Relaxed point defects in ReGe2 (C2/m)

Each is one defect in a periodic cell, named by the atoms that it adds and removes. Nearby atoms may have rearranged, and its site needn't be the most stable one. Unless it was free, the lattice is the bulk crystal's, which may come from another functional.

One Re vacancy (Ge48Re23), relaxed in r2SCAN:
71
Lattice="0 9.6273 0 -8.174 -4.8137 6.4814 18.0914 19.2547 0.379" pbc="T T T"
Ge 3.2 6.392 0.815
Ge 3.328 9.627 0.848
Ge 3.2 12.862 0.815
Ge 7.746 11.238 0.898
Ge 7.74 14.441 0.915
Ge 7.746 17.644 0.898
Ge 12.259 16.04 0.998
Ge 12.263 19.255 1.002
Ge 12.259 22.469 0.998
Ge 16.819 20.853 1.066
Ge 16.753 24.068 1.072
Ge 16.819 27.284 1.066
Re 0.658 3.239 1.268
Re 0.658 6.388 1.268
Re 5.216 8.008 1.385
Re 5.216 11.247 1.385
Re 5.195 14.441 1.378
Re 9.71 12.839 1.465
Re 9.71 16.043 1.465
Re 9.724 19.255 1.458
Re 14.234 17.64 1.568
Re 14.234 20.869 1.568
Re 14.233 24.068 1.581
Ge 1.436 8.123 2.949
Ge 1.436 11.132 2.949
Ge -3.066 0 2.959
Ge -3.032 3.203 3.014
Ge -3.032 6.425 3.014
Ge 1.494 4.814 3.101
Ge 6.024 9.627 3.183
Ge 6.018 12.844 3.201
Ge 6.018 16.038 3.201
Ge 10.557 14.441 3.257
Ge 10.524 17.645 3.27
Ge 10.524 20.864 3.27
Ge -0.611 3.213 3.572
Ge -0.611 6.414 3.572
Ge 3.887 8.032 3.684
Ge 3.887 11.222 3.684
Ge 3.91 14.441 3.673
Ge -0.751 9.627 3.761
Ge 8.428 12.844 3.784
Ge 8.428 16.038 3.784
Ge 8.423 19.255 3.762
Ge 12.933 17.634 3.884
Ge 12.933 20.875 3.884
Ge 12.952 24.068 3.879
Re -4.304 0 5.28
Re -4.346 3.209 5.33
Re -4.346 6.418 5.33
Re 0.197 4.814 5.395
Re 0.218 8.03 5.374
Re 0.218 11.225 5.374
Re 4.731 9.627 5.484
Re 4.722 12.838 5.489
Re 4.722 16.044 5.489
Re 9.282 14.441 5.618
Re 9.247 17.667 5.557
Re 9.247 20.842 5.557
Ge -6.86 0 5.743
Ge -6.908 -3.244 5.771
Ge -6.908 3.244 5.771
Ge -2.345 1.607 5.878
Ge -2.364 4.814 5.85
Ge 2.182 6.42 5.943
Ge -2.345 8.02 5.878
Ge 2.182 12.835 5.943
Ge 2.193 9.627 5.966
Ge 6.72 11.236 6.064
Ge 6.719 14.441 6.085
Ge 6.72 17.646 6.064

One Ge vacancy (Ge47Re24), relaxed in r2SCAN:
71
Lattice="0 9.6273 0 -8.174 -4.8137 6.4814 18.0914 19.2547 0.379" pbc="T T T"
Ge 3.213 6.416 0.822
Ge 3.227 9.627 0.794
Ge 3.213 12.838 0.822
Ge 7.736 11.268 0.858
Ge 7.736 17.614 0.858
Ge 12.277 16.047 0.995
Ge 12.249 19.255 0.969
Ge 12.277 22.462 0.995
Ge 7.726 14.441 1.068
Ge 16.792 20.854 1.092
Ge 16.799 24.068 1.116
Ge 16.792 27.283 1.092
Re 0.67 3.192 1.3
Re 0.67 6.436 1.3
Re 0.658 9.627 1.271
Re 5.2 8.012 1.353
Re 5.2 11.243 1.353
Re 9.705 12.834 1.441
Re 5.193 14.441 1.378
Re 9.705 16.048 1.441
Re 9.71 19.255 1.429
Re 14.235 17.648 1.568
Re 14.235 20.861 1.568
Re 14.256 24.068 1.588
Ge -3.256 0 2.994
Ge -3.021 3.196 3.014
Ge -3.021 6.431 3.014
Ge 1.478 4.814 3.095
Ge 1.466 8.114 3.111
Ge 1.466 11.14 3.111
Ge 6.022 9.627 3.156
Ge 6 12.82 3.191
Ge 6 16.062 3.191
Ge 10.53 14.441 3.286
Ge 10.511 17.652 3.266
Ge 10.511 20.858 3.266
Ge -0.602 3.126 3.617
Ge -0.602 6.501 3.617
Ge 3.894 8.039 3.673
Ge 3.894 11.216 3.673
Ge 3.898 14.441 3.673
Ge 8.41 12.834 3.78
Ge 8.41 16.048 3.78
Ge 8.425 19.255 3.772
Ge 12.896 17.597 3.882
Ge 12.896 20.913 3.882
Ge 12.954 24.068 3.87
Re -4.308 0 5.284
Re -4.322 3.204 5.304
Re -4.322 6.423 5.304
Re 0.202 4.814 5.382
Re 0.207 8.22 5.385
Re 0.207 11.035 5.385
Re 4.776 9.627 5.48
Re 4.723 12.829 5.477
Re 4.723 16.053 5.477
Re 9.246 14.441 5.573
Re 9.261 17.647 5.583
Re 9.261 20.862 5.583
Ge -6.86 -3.206 5.79
Ge -6.866 0 5.799
Ge -2.324 1.57 5.836
Ge -6.86 3.206 5.79
Ge -2.337 4.814 5.843
Ge -2.324 8.058 5.836
Ge 2.165 6.444 5.908
Ge 2.165 12.81 5.908
Ge 2.309 9.627 6.051
Ge 6.72 11.23 6.058
Ge 6.7 14.441 6.053
Ge 6.72 17.652 6.058
